Relaxed structures from a DFT study of these cases:
- RuO4 adsorbed on a full inhibitor layer of butyltrihydroxysilane (bound by Si(nBu)(OH)3 + NH2* → SiC4H11O3* + NH3; 3.4 per nm²) on amorphous Si3N4 with 4.3 NH2 and 4.3 NH per nm²
- the reaction [C4H10O3Si]H* + RuO4 → [C4H10O3Si]ORuO2(OH)* at a full inhibitor layer of butyltrihydroxysilane (bound by Si(nBu)(OH)3 + NH2* → SiC4H11O3* + NH3; 3.4 per nm²) on amorphous Si3N4 with 4.3 NH2 and 4.3 NH per nm²
- the reaction RuO4 → RuO4* (in which the surface's Si-N bond parts) at a full inhibitor layer of butyltrihydroxysilane (bound by Si(nBu)(OH)3 + NH2* → SiC4H11O3* + NH3; 3.4 per nm²) on amorphous Si3N4 with 4.3 NH2 and 4.3 NH per nm²
- RuO4 adsorbed on a full inhibitor layer of butyltrihydroxysilane (bound by Si(nBu)(OH)3 + NH2* → SiC4H11O3* + NH3; 3.4 per nm²), less one molecule per cell, on amorphous Si3N4 with 4.3 NH2 and 4.3 NH per nm²
- the reaction [C4H10O3Si]H* + RuO4 → [C4H10O3Si]ORuO2(OH)* at a full inhibitor layer of butyltrihydroxysilane (bound by Si(nBu)(OH)3 + NH2* → SiC4H11O3* + NH3; 3.4 per nm²), less one molecule per cell, on amorphous Si3N4 with 4.3 NH2 and 4.3 NH per nm²
- the reaction RuO4 → RuO4* (in which the surface's Si-N bond parts) at a full inhibitor layer of butyltrihydroxysilane (bound by Si(nBu)(OH)3 + NH2* → SiC4H11O3* + NH3; 3.4 per nm²), less one molecule per cell, on amorphous Si3N4 with 4.3 NH2 and 4.3 NH per nm²

They can include metastable forms and reference structures, such as a clean host or a free molecule. Learned potentials proposed many of the starting structures, and made any amorphous part.

A slab (C16H64N42O16RuSi35), relaxed in r2SCAN+rVV10 with the first 39 atoms held:
174
Lattice="10.7284 0 0 0.5929 10.8538 0 0 0 27.5" pbc="T T F"
H 2.188 4.547 6
H 5.754 2.33 6.18
H 10.494 4.261 6.169
H 3.997 7.335 6.398
H 6.981 8.052 6.417
H 3.483 2.948 6.589
H 6.258 10.457 6.727
H 5.228 4.859 6.786
Si 1.007 4.577 6.898
H 1.956 8.568 7.009
H 10.335 1.802 7.178
N 3.734 6.919 7.282
Si 5.192 1.868 7.478
N 3.711 2.662 7.536
N 8.811 6.255 7.483
H 2.967 10.382 7.474
N 5.474 0.144 7.553
H 8.732 0.884 7.605
H 11.187 8.916 7.608
N 0.959 6.191 7.706
Si 7.428 7.49 7.714
N 8.138 0.096 7.828
Si 4.791 5.75 7.882
Si 2.231 7.385 7.867
N 10.335 8.554 8.019
N 1.193 3.546 8.275
Si 10.277 6.88 8.401
N 3.258 10.443 8.433
Si 10.619 2.415 8.501
N 6.178 6.616 8.522
Si 6.697 0.455 8.707
N 6.376 2.136 8.839
Si 2.889 3.427 8.774
Si 9.291 9.658 8.783
Si 8.696 4.95 8.914
N 7.897 8.588 8.904
N 9.094 3.269 8.985
N 3.942 4.813 9.137
N 2.371 7.853 9.543
Si 2.27 0.796 9.621
N 0.551 1.147 9.561
Si 3.484 9.258 9.628
Si 7.493 3.03 9.841
N 9.781 5.976 9.784
N 7.274 4.745 9.892
N 3.083 2.268 10.005
N 4.982 8.633 9.991
Si 6.635 8.935 10.028
Si 6.419 6.2 10.221
N 7.106 10.54 10.334
N 9.65 10.544 10.297
Si 3.929 5.07 10.828
N 3.42 10.548 10.813
Si 10.525 0.284 10.889
Si 1.985 7.046 11.089
N 6.959 7.629 11.147
N 5.003 6.271 11.227
N 2.306 5.324 11.284
Si 10.015 5.752 11.443
N 7.763 2.459 11.459
Si 8.434 10.346 11.495
Si 3.649 2.452 11.639
N 4.65 3.788 11.649
Si 4.774 7.936 11.617
N 0.973 9.691 11.593
N 0.394 7.045 11.704
N 10.489 4.104 11.76
N 3.066 7.964 12.143
N 4.731 1.257 12.21
N 10.467 1.362 12.266
Si 9.401 2.781 12.293
Si 1.393 4.247 12.336
N 8.994 8.856 12.286
Si 4.364 10.712 12.278
Si 10.654 8.554 12.354
Si 6.443 1.746 12.535
N 8.717 6.049 12.516
Si 7.936 7.54 12.547
N 2.195 2.715 12.573
H 4.989 4.078 12.561
N 5.219 9.28 12.634
Si 2.162 9.35 12.797
N 7.344 0.345 12.878
Si 1.252 1.407 13.215
H 8.543 5.325 13.213
N 2.902 10.835 13.309
H 5.893 9.242 13.381
O 6.267 2.726 13.816
O 1.221 4.955 13.814
H 3.51 6.591 13.823
N 0.889 8.715 13.833
H 8.01 10.72 13.771
N 9.039 3.288 13.895
O 7.145 7.723 13.963
H 9.871 3.602 14.383
H 1.027 7.9 14.419
H 8.527 2.659 14.502
O 3.634 5.884 14.479
O 0.856 1.785 14.766
H 11.104 9.814 14.911
Si 2.25 5.223 15.056
Si 5.977 2.536 15.429
H 1.955 3.079 15.374
Si 7.612 8.155 15.491
O 8.167 9.703 15.453
O 4.517 1.832 15.647
H 9.127 9.908 15.574
O 10.746 10.49 15.577
H 3.816 2.519 15.666
O 2.62 3.737 15.662
H 5.436 4.894 15.728
H 7.145 4.555 15.881
O 8.908 7.26 15.93
H 5.309 7.587 15.916
H 7.107 0.606 15.95
O 7.14 1.572 16.048
H 0.518 6.711 16.01
H 2.688 0.369 16.128
Si 0.465 0.8 16.056
C 6.151 4.209 16.196
H 8.793 6.343 16.203
C 1.436 6.241 16.381
H 2.553 8.111 16.421
H 5.622 10.161 16.37
C 6.09 8.037 16.54
O 1.868 0.149 16.585
H 9.468 2.253 16.963
H 1.092 5.504 17.12
C 2.302 7.287 17.101
C 5.607 9.372 17.132
C 10.353 1.759 17.382
H 3.262 6.846 17.398
H 6.258 7.324 17.356
H 4.561 9.273 17.432
O 9.053 4.889 17.582
C 6.035 4.261 17.724
H 0.292 2.545 17.758
H 3.953 4.777 17.826
H 4.252 3.062 17.953
H 0.681 8.351 18.025
H 9.305 0.018 18.123
H 6.375 5.24 18.082
H 7.479 9.912 18.063
H 5.424 1.086 18.177
H 6.714 3.525 18.173
C 4.629 4.038 18.27
C 1.601 7.843 18.337
C 6.421 9.822 18.34
C 9.923 0.829 18.526
H 2.72 9.678 18.603
C 5.33 0.287 18.915
H 0.077 0.348 18.964
H 1.292 6.997 18.962
H 6.374 9.038 19.105
H 4.276 0.218 19.194
H 8.248 1.997 19.178
Ru 9.291 5.409 19.178
O 9.168 7.085 19.243
C 2.461 8.783 19.169
H 3.389 8.293 19.478
C 9.139 1.536 19.622
O 10.823 4.935 19.695
H 5.895 0.578 19.802
C 4.582 4.141 19.787
H 9.746 2.352 20.032
H 4.926 5.122 20.126
H 1.936 9.096 20.075
H 5.23 3.39 20.247
H 3.57 3.99 20.168
O 8.119 4.731 20.175
H 8.736 10.61 20.354
C 8.731 0.591 20.744
H 9.61 0.172 21.239
H 8.131 1.099 21.502

A slab (C16H64N42O16RuSi35), relaxed in r2SCAN+rVV10 with the first 39 atoms held:
174
Lattice="10.7284 0 0 0.5929 10.8538 0 0 0 27.5" pbc="T T F"
H 2.188 4.547 6
H 5.754 2.33 6.18
H 10.494 4.261 6.169
H 3.997 7.335 6.398
H 6.981 8.052 6.417
H 3.483 2.948 6.589
H 6.258 10.457 6.727
H 5.228 4.859 6.786
Si 1.007 4.577 6.898
H 1.956 8.568 7.009
H 10.335 1.802 7.178
N 3.734 6.919 7.282
Si 5.192 1.868 7.478
N 3.711 2.662 7.536
N 8.811 6.255 7.483
H 2.967 10.382 7.474
N 5.474 0.144 7.553
H 8.732 0.884 7.605
H 11.187 8.916 7.608
N 0.959 6.191 7.706
Si 7.428 7.49 7.714
N 8.138 0.096 7.828
Si 4.791 5.75 7.882
Si 2.231 7.385 7.867
N 10.335 8.554 8.019
N 1.193 3.546 8.275
Si 10.277 6.88 8.401
N 3.258 10.443 8.433
Si 10.619 2.415 8.501
N 6.178 6.616 8.522
Si 6.697 0.455 8.707
N 6.376 2.136 8.839
Si 2.889 3.427 8.774
Si 9.291 9.658 8.783
Si 8.696 4.95 8.914
N 7.897 8.588 8.904
N 9.094 3.269 8.985
N 3.942 4.813 9.137
N 2.371 7.853 9.543
Si 2.266 0.796 9.619
N 0.547 1.146 9.56
Si 3.481 9.258 9.631
Si 7.492 3.029 9.842
N 9.781 5.978 9.782
N 7.274 4.747 9.892
N 3.08 2.268 10.005
N 4.981 8.633 9.987
Si 6.632 8.937 10.019
Si 6.415 6.2 10.223
N 7.105 10.539 10.334
N 9.65 10.542 10.296
Si 3.931 5.067 10.829
N 3.409 10.549 10.815
Si 10.525 0.283 10.89
Si 1.998 7.05 11.094
N 5.001 6.27 11.228
N 6.936 7.642 11.162
N 2.312 5.324 11.291
Si 10.026 5.746 11.437
N 7.76 2.453 11.457
Si 8.434 10.339 11.491
Si 3.646 2.446 11.639
N 4.65 3.781 11.648
Si 4.799 7.941 11.628
N 0.97 9.688 11.592
N 10.495 4.095 11.743
N 0.404 7.041 11.706
N 3.077 7.978 12.146
N 4.725 1.248 12.207
N 10.462 1.358 12.269
Si 9.401 2.781 12.286
Si 1.394 4.237 12.331
Si 10.655 8.55 12.35
N 8.994 8.847 12.28
Si 4.346 10.71 12.284
Si 6.434 1.744 12.533
N 8.723 6.038 12.501
Si 7.944 7.525 12.547
N 2.194 2.707 12.577
H 4.997 4.068 12.559
N 5.195 9.278 12.68
Si 2.155 9.352 12.8
N 7.312 0.322 12.87
H 6.096 9.421 13.11
Si 1.244 1.406 13.228
H 8.548 5.322 13.207
N 2.891 10.835 13.316
O 6.263 2.728 13.811
O 1.202 4.934 13.807
N 0.88 8.723 13.835
H 8.038 10.748 13.782
N 9.035 3.298 13.878
H 3.462 6.65 13.88
O 7.156 7.678 13.953
H 9.854 3.638 14.369
H 1.03 7.912 14.425
H 8.51 2.688 14.492
O 3.557 5.962 14.56
O 0.835 1.777 14.776
H 11.042 9.842 14.907
Si 2.177 5.254 15.075
Si 5.992 2.541 15.431
H 4.997 8.46 15.38
H 1.957 3.113 15.453
Si 7.375 8.221 15.486
O 8.056 9.725 15.454
H 9.024 9.878 15.566
O 10.655 10.509 15.561
O 4.515 1.877 15.667
H 3.828 2.573 15.712
O 2.602 3.798 15.719
H 7.082 0.577 15.907
H 5.362 4.831 15.939
H 0.398 6.781 15.873
O 7.138 1.542 16.015
H 7.102 4.654 15.971
Si 0.356 0.827 16.065
O 8.43 7.163 16.149
H 2.56 0.35 16.197
C 5.686 8.374 16.229
C 6.168 4.168 16.28
C 1.242 6.253 16.334
H 2.539 7.989 16.53
O 1.734 0.179 16.664
H 5.43 7.423 16.709
H 5.624 10.492 16.665
H 9.538 2.549 16.773
H 0.761 5.526 17.003
H 8.601 7.199 17.098
C 2.09 7.22 17.171
C 5.473 9.544 17.191
C 10.211 1.87 17.312
H 4.432 9.554 17.527
H 2.934 6.68 17.62
H 1.154 3.209 17.698
C 6.133 4.013 17.807
H 0.491 8.495 17.815
H 9.54 1.221 17.888
H 5.264 3.413 18.107
H 7.014 3.446 18.131
H 7.425 9.47 18.084
H 6.88 5.992 18.154
C 0.391 2.658 18.26
H 5.144 5.849 18.32
C 1.285 7.892 18.277
C 6.377 9.512 18.416
H 9.815 4.354 18.49
C 6.091 5.343 18.547
H 2.548 9.604 18.66
H 5.832 0.79 18.758
H 0.946 1.96 18.896
H 0.786 7.104 18.855
H 6.187 8.589 18.98
C 10.352 3.645 19.134
O 8.861 7.166 19.076
C 2.126 8.758 19.203
C 6.186 10.73 19.307
H 1.326 4.924 19.547
H 2.945 8.178 19.639
H 5.149 10.802 19.645
H 9.58 3.106 19.695
O 9.549 9.762 19.755
H 1.534 9.159 20.03
C 0.536 4.399 20.091
C 6.25 5.198 20.053
H 6.822 10.694 20.195
H 7.221 4.757 20.298
Ru 9.122 8.248 20.354
H 5.478 4.546 20.47
H 6.181 6.162 20.562
H 10.718 5.139 20.68
H 1.023 3.714 20.789
O 10.363 7.667 21.33
O 7.715 8.387 21.267

A slab (C16H64N42O16RuSi35), relaxed in r2SCAN+rVV10 with the first 39 atoms held:
174
Lattice="10.7284 0 0 0.5929 10.8538 0 0 0 27.5" pbc="T T F"
H 2.188 4.547 6
H 5.754 2.33 6.18
H 10.494 4.261 6.169
H 3.997 7.335 6.398
H 6.981 8.052 6.417
H 3.483 2.948 6.589
H 6.258 10.457 6.727
H 5.228 4.859 6.786
Si 1.007 4.577 6.898
H 1.956 8.568 7.009
H 10.335 1.802 7.178
N 3.734 6.919 7.282
Si 5.192 1.868 7.478
N 3.711 2.662 7.536
N 8.811 6.255 7.483
H 2.967 10.382 7.474
N 5.474 0.144 7.553
H 8.732 0.884 7.605
H 11.187 8.916 7.608
N 0.959 6.191 7.706
Si 7.428 7.49 7.714
N 8.138 0.096 7.828
Si 4.791 5.75 7.882
Si 2.231 7.385 7.867
N 10.335 8.554 8.019
N 1.193 3.546 8.275
Si 10.277 6.88 8.401
N 3.258 10.443 8.433
Si 10.619 2.415 8.501
N 6.178 6.616 8.522
Si 6.697 0.455 8.707
N 6.376 2.136 8.839
Si 2.889 3.427 8.774
Si 9.291 9.658 8.783
Si 8.696 4.95 8.914
N 7.897 8.588 8.904
N 9.094 3.269 8.985
N 3.942 4.813 9.137
N 2.371 7.853 9.543
Si 2.265 0.797 9.614
N 0.548 1.144 9.551
Si 3.481 9.258 9.631
Si 7.489 3.031 9.844
N 9.78 5.982 9.786
N 7.275 4.749 9.895
N 3.087 2.264 9.997
N 4.981 8.635 9.987
Si 6.631 8.937 10.019
Si 6.416 6.202 10.225
N 7.106 10.538 10.335
N 9.65 10.542 10.291
Si 3.931 5.067 10.83
N 3.402 10.552 10.813
Si 10.522 0.287 10.88
Si 2 7.049 11.096
N 5.002 6.268 11.229
N 6.931 7.649 11.177
N 2.315 5.326 11.299
Si 10.028 5.751 11.445
N 7.75 2.458 11.463
Si 8.438 10.329 11.485
Si 3.648 2.444 11.63
N 4.652 3.779 11.647
Si 4.806 7.942 11.629
N 0.969 9.693 11.583
N 10.5 4.102 11.75
N 0.41 7.043 11.721
N 3.08 7.985 12.14
N 4.733 1.244 12.184
N 10.453 1.365 12.25
Si 9.4 2.79 12.283
Si 1.402 4.235 12.346
N 9 8.845 12.275
Si 4.352 10.708 12.268
Si 10.66 8.556 12.359
Si 6.434 1.727 12.524
N 8.721 6.043 12.511
N 2.197 2.697 12.561
H 5.002 4.071 12.554
Si 7.946 7.532 12.566
N 5.2 9.281 12.683
Si 2.155 9.357 12.786
N 7.294 0.295 12.865
H 6.13 9.464 13.031
Si 1.235 1.413 13.215
H 8.565 5.322 13.218
N 2.905 10.831 13.315
O 6.268 2.669 13.842
O 1.23 4.885 13.832
H 3.289 6.76 13.832
N 0.884 8.753 13.84
H 8.102 10.774 13.783
N 9.027 3.32 13.87
O 7.187 7.712 13.991
H 9.861 3.579 14.387
H 1.043 7.952 14.44
H 8.43 2.763 14.465
O 3.402 6.189 14.611
O 0.779 1.729 14.738
Si 2.103 5.332 15.141
H 11.08 9.875 15.083
O 4.286 1.878 15.335
H 5.093 9.022 15.3
H 3.085 10.652 15.29
Si 5.827 2.47 15.415
Si 7.345 8.302 15.513
O 8.122 9.766 15.491
H 3.131 3.342 15.59
H 9.064 9.884 15.73
H 5.27 4.815 15.756
H 10.935 6.818 15.752
O 10.833 10.498 15.824
H 6.978 0.534 15.953
H 3.907 1.295 16.007
O 2.625 4.063 16.002
Si 0.701 0.759 16.07
O 2.172 0.019 16.187
O 6.852 1.472 16.184
C 5.635 8.587 16.151
C 5.888 4.082 16.29
H 6.914 4.471 16.267
C 0.995 6.279 16.291
O 8.286 7.207 16.286
H 5.164 7.607 16.298
H 10.059 3.378 16.686
H 2.267 7.995 16.684
H 0.451 5.523 16.871
C 1.736 7.217 17.247
H 8.533 7.381 17.198
H 5.894 10.458 17.219
C 5.44 9.473 17.386
H 4.369 9.655 17.511
C 0.468 1.774 17.582
H 9.07 2.25 17.575
C 10.036 2.77 17.601
H 1.409 2.332 17.684
C 5.402 3.945 17.739
H 10.799 8.479 17.743
H 4.408 3.484 17.758
H 2.512 6.654 17.782
H 8.856 5.237 17.903
H 4.639 5.932 17.894
H 6.067 3.268 18.29
C 0.825 7.884 18.272
H 6.304 5.768 18.415
O 9.185 10.479 18.361
H 0.423 1.109 18.452
C 5.322 5.283 18.456
H 7.077 8.832 18.654
C 5.979 8.905 18.692
H 2.093 9.59 18.681
C 10.098 3.71 18.801
H 0.321 4.256 18.767
C 8.929 4.682 18.842
H 11.018 7.108 18.834
H 5.613 7.883 18.822
H 7.988 4.145 18.975
C 1.606 8.776 19.226
H 10.129 3.121 19.725
H 9.021 5.399 19.662
H 2.389 8.205 19.734
H 5.883 10.788 19.778
Ru 8.462 0.223 19.932
H 3.86 4.707 19.946
C 4.854 5.159 19.898
C 5.548 9.751 19.883
O 7.398 1.529 19.952
H 0.973 9.218 19.999
H 4.458 9.775 19.952
H 4.804 6.13 20.396
O 9.973 0.729 20.476
H 5.533 4.524 20.474
H 5.939 9.364 20.825
O 8.493 9.856 20.945

A slab (C16H64N42O12Si35), relaxed in r2SCAN+rVV10 with the first 39 atoms held:
169
Lattice="10.7284 0 0 0.5929 10.8538 0 0 0 27.5" pbc="T T F"
H 2.188 4.547 6
H 5.754 2.33 6.18
H 10.494 4.261 6.169
H 3.997 7.335 6.398
H 6.981 8.052 6.417
H 3.483 2.948 6.589
H 6.258 10.457 6.727
H 5.228 4.859 6.786
Si 1.007 4.577 6.898
H 1.956 8.568 7.009
H 10.335 1.802 7.178
N 3.734 6.919 7.282
Si 5.192 1.868 7.478
N 3.711 2.662 7.536
N 8.811 6.255 7.483
H 2.967 10.382 7.474
N 5.474 0.144 7.553
H 8.732 0.884 7.605
H 11.187 8.916 7.608
N 0.959 6.191 7.706
Si 7.428 7.49 7.714
N 8.138 0.096 7.828
Si 4.791 5.75 7.882
Si 2.231 7.385 7.867
N 10.335 8.554 8.019
N 1.193 3.546 8.275
Si 10.277 6.88 8.401
N 3.258 10.443 8.433
Si 10.619 2.415 8.501
N 6.178 6.616 8.522
Si 6.697 0.455 8.707
N 6.376 2.136 8.839
Si 2.889 3.427 8.774
Si 9.291 9.658 8.783
Si 8.696 4.95 8.914
N 7.897 8.588 8.904
N 9.094 3.269 8.985
N 3.942 4.813 9.137
N 2.371 7.853 9.543
Si 2.267 0.796 9.619
N 0.548 1.142 9.556
Si 3.485 9.259 9.628
Si 7.497 3.029 9.835
N 9.782 5.976 9.785
N 7.276 4.743 9.895
N 3.081 2.267 10.005
N 4.982 8.637 10.005
Si 6.64 8.929 10.035
Si 6.423 6.199 10.219
N 7.107 10.537 10.337
N 9.65 10.536 10.303
Si 3.929 5.074 10.827
N 3.414 10.549 10.815
Si 10.527 0.278 10.886
Si 1.978 7.047 11.091
N 6.984 7.614 11.136
N 5.006 6.272 11.231
N 2.306 5.325 11.291
N 7.773 2.45 11.445
Si 10.013 5.749 11.445
Si 8.432 10.351 11.502
Si 3.651 2.451 11.636
N 4.649 3.788 11.64
Si 4.756 7.934 11.617
N 0.972 9.685 11.594
N 10.489 4.098 11.748
N 0.389 7.046 11.711
N 4.734 1.258 12.21
N 3.057 7.958 12.155
N 10.48 1.356 12.263
Si 9.41 2.77 12.28
Si 1.391 4.237 12.33
N 8.984 8.862 12.312
Si 4.369 10.711 12.268
Si 10.647 8.556 12.361
Si 6.449 1.754 12.523
H 5.012 4.067 12.546
N 8.726 6.05 12.532
N 2.201 2.711 12.577
Si 7.929 7.536 12.555
N 5.242 9.282 12.614
Si 2.159 9.354 12.799
N 7.363 0.369 12.886
Si 1.259 1.404 13.221
H 8.536 5.317 13.214
N 2.915 10.829 13.319
H 5.728 9.178 13.491
O 6.262 2.773 13.77
O 1.199 4.923 13.811
N 0.883 8.733 13.84
H 7.945 10.707 13.76
N 9.055 3.26 13.888
H 3.409 6.623 13.87
O 7.123 7.688 13.968
H 9.89 3.598 14.356
H 1.029 7.935 14.447
H 8.599 2.589 14.497
O 3.515 5.991 14.602
O 0.855 1.776 14.772
H 11.002 9.855 14.871
Si 2.139 5.255 15.101
Si 6.086 2.703 15.404
H 1.967 3.1 15.479
H 7.397 4.675 15.474
Si 7.444 8.203 15.505
O 8.031 9.737 15.461
H 8.996 9.932 15.546
O 10.611 10.545 15.501
H 5.707 5.103 15.656
H 5.057 7.835 15.693
O 4.622 2.108 15.785
H 3.899 2.77 15.801
O 2.57 3.811 15.769
H 7.09 0.722 15.95
H 11.075 6.783 15.864
Si 0.357 0.809 16.035
O 7.214 1.683 16.006
C 6.479 4.411 16.017
H 2.513 0.181 16.099
O 8.656 7.309 16.146
C 1.168 6.237 16.34
H 5.445 10.317 16.338
H 8.472 6.391 16.358
C 5.819 8.172 16.404
O 1.708 0.093 16.621
H 2.438 7.975 16.609
H 9.374 2.29 16.897
H 0.664 5.499 16.98
C 5.392 9.493 17.062
C 1.985 7.188 17.224
H 5.853 7.386 17.17
C 10.251 1.804 17.338
H 4.341 9.418 17.359
C 6.666 4.548 17.533
H 0.192 2.593 17.698
H 2.824 6.648 17.681
H 7.097 5.528 17.783
H 7.39 3.806 17.886
H 11.083 8.431 17.857
H 4.656 5.158 17.974
H 7.273 9.939 18.025
H 9.279 0.029 18.118
H 4.906 3.431 18.072
H 5.257 1.138 18.201
C 5.366 4.394 18.314
C 1.146 7.833 18.322
C 6.212 9.864 18.292
C 9.802 0.912 18.506
H 2.42 9.534 18.728
C 5.149 0.319 18.914
H 0.639 7.042 18.888
H 10.684 0.531 19.033
H 7.962 1.903 18.97
H 6.137 9.05 19.024
H 4.092 0.261 19.187
C 1.972 8.696 19.265
C 8.88 1.616 19.494
H 2.777 8.114 19.723
H 5.717 0.567 19.812
H 9.35 2.546 19.834
C 5.574 4.502 19.817
H 6.008 5.469 20.087
H 1.358 9.104 20.071
H 6.257 3.724 20.169
H 4.636 4.392 20.362
H 8.665 10.658 20.366
C 8.54 0.738 20.69
H 9.44 0.477 21.252
H 7.851 1.235 21.376

A slab (C16H64N42O12Si35), relaxed in r2SCAN+rVV10 with the first 39 atoms held:
169
Lattice="10.7284 0 0 0.5929 10.8538 0 0 0 27.5" pbc="T T F"
H 2.188 4.547 6
H 5.754 2.33 6.18
H 10.494 4.261 6.169
H 3.997 7.335 6.398
H 6.981 8.052 6.417
H 3.483 2.948 6.589
H 6.258 10.457 6.727
H 5.228 4.859 6.786
Si 1.007 4.577 6.898
H 1.956 8.568 7.009
H 10.335 1.802 7.178
N 3.734 6.919 7.282
Si 5.192 1.868 7.478
N 3.711 2.662 7.536
N 8.811 6.255 7.483
H 2.967 10.382 7.474
N 5.474 0.144 7.553
H 8.732 0.884 7.605
H 11.187 8.916 7.608
N 0.959 6.191 7.706
Si 7.428 7.49 7.714
N 8.138 0.096 7.828
Si 4.791 5.75 7.882
Si 2.231 7.385 7.867
N 10.335 8.554 8.019
N 1.193 3.546 8.275
Si 10.277 6.88 8.401
N 3.258 10.443 8.433
Si 10.619 2.415 8.501
N 6.178 6.616 8.522
Si 6.697 0.455 8.707
N 6.376 2.136 8.839
Si 2.889 3.427 8.774
Si 9.291 9.658 8.783
Si 8.696 4.95 8.914
N 7.897 8.588 8.904
N 9.094 3.269 8.985
N 3.942 4.813 9.137
N 2.371 7.853 9.543
Si 2.266 0.796 9.618
N 0.548 1.147 9.558
Si 3.481 9.259 9.632
Si 7.491 3.031 9.844
N 9.784 5.975 9.783
N 7.275 4.748 9.895
N 3.08 2.268 10.004
N 4.98 8.635 9.988
Si 6.628 8.938 10.015
Si 6.414 6.201 10.22
N 7.104 10.539 10.333
N 9.649 10.543 10.294
Si 3.933 5.066 10.829
N 3.405 10.552 10.815
Si 10.524 0.283 10.884
Si 2 7.05 11.094
N 5.002 6.269 11.23
N 6.934 7.645 11.162
N 2.314 5.326 11.295
Si 10.028 5.749 11.441
N 7.758 2.457 11.462
Si 8.432 10.34 11.486
Si 3.646 2.446 11.637
Si 4.798 7.943 11.625
N 0.968 9.691 11.593
N 4.651 3.78 11.65
N 0.405 7.043 11.708
N 10.502 4.107 11.774
N 3.078 7.98 12.142
N 4.723 1.246 12.207
N 10.459 1.36 12.262
Si 9.401 2.784 12.29
Si 1.406 4.249 12.349
Si 10.653 8.553 12.346
N 8.993 8.849 12.276
Si 4.343 10.707 12.283
Si 6.43 1.743 12.537
N 8.721 6.042 12.501
Si 7.943 7.529 12.542
N 2.196 2.709 12.579
H 4.983 4.071 12.566
N 5.191 9.276 12.687
Si 2.156 9.346 12.798
N 7.306 0.317 12.868
H 6.101 9.433 13.092
Si 1.243 1.401 13.211
H 8.544 5.327 13.207
N 2.887 10.831 13.318
O 6.252 2.711 13.826
O 1.262 4.951 13.837
N 0.877 8.712 13.835
H 8.059 10.756 13.779
N 9.033 3.29 13.885
H 3.654 6.499 13.958
O 7.167 7.69 13.96
H 9.849 3.644 14.37
H 1.021 7.871 14.382
H 8.523 2.67 14.503
O 3.717 5.739 14.555
O 0.833 1.778 14.754
H 11.125 9.826 14.934
Si 2.287 5.147 15.095
H 1.949 2.995 15.379
O 8.181 9.727 15.442
Si 6.016 2.502 15.45
Si 7.49 8.233 15.47
H 9.149 9.904 15.543
O 10.742 10.486 15.605
O 4.556 1.819 15.728
O 2.583 3.658 15.724
H 5.249 9.066 15.722
H 3.848 2.496 15.764
H 7.127 0.538 15.879
H 5.529 4.852 15.885
O 7.18 1.502 15.994
H 7.237 4.514 16.028
Si 0.37 0.876 16.079
O 8.56 7.155 16.091
H 1.567 7.253 16.197
H 2.583 0.469 16.283
C 6.244 4.129 16.292
C 5.883 8.423 16.347
C 1.543 6.185 16.442
H 5.378 7.45 16.371
H 0.483 5.917 16.546
H 9.829 2.848 16.67
O 1.756 0.345 16.762
H 8.98 7.379 16.924
C 10.133 1.955 17.231
H 9.189 1.452 17.462
H 3.337 6.215 17.656
H 6.438 10.019 17.696
C 6.109 4.03 17.816
C 2.273 5.977 17.779
C 5.995 9.018 17.753
H 3.953 9.684 17.837
H 5.104 3.673 18.078
H 2.235 4.919 18.057
H 6.805 3.274 18.198
H 7.356 5.724 18.237
H 5.648 6.096 18.18
H 1.052 2.873 18.307
H 6.677 8.414 18.367
C 10.824 2.386 18.526
C 6.369 5.35 18.532
H 4.225 8.097 18.515
C 4.646 9.105 18.454
H 1.725 7.876 18.633
H 9.74 4.226 18.748
C 1.703 6.817 18.917
H 0.344 1.503 19.125
H 0.646 6.554 19.053
C 9.945 3.327 19.343
H 8.972 2.849 19.505
C 4.728 9.717 19.844
H 5.103 10.742 19.795
C 6.284 5.23 20.047
H 3.494 6.941 20.138
C 2.455 6.617 20.226
H 3.748 9.745 20.325
H 7.034 4.531 20.425
H 5.303 4.86 20.355
H 0.8 4.194 20.537
H 2.469 5.565 20.516
H 6.445 6.192 20.539
H 5.401 9.146 20.49
C 10.559 3.713 20.679
H 2 7.181 21.042
H 9.923 4.406 21.233
H 10.719 2.832 21.305
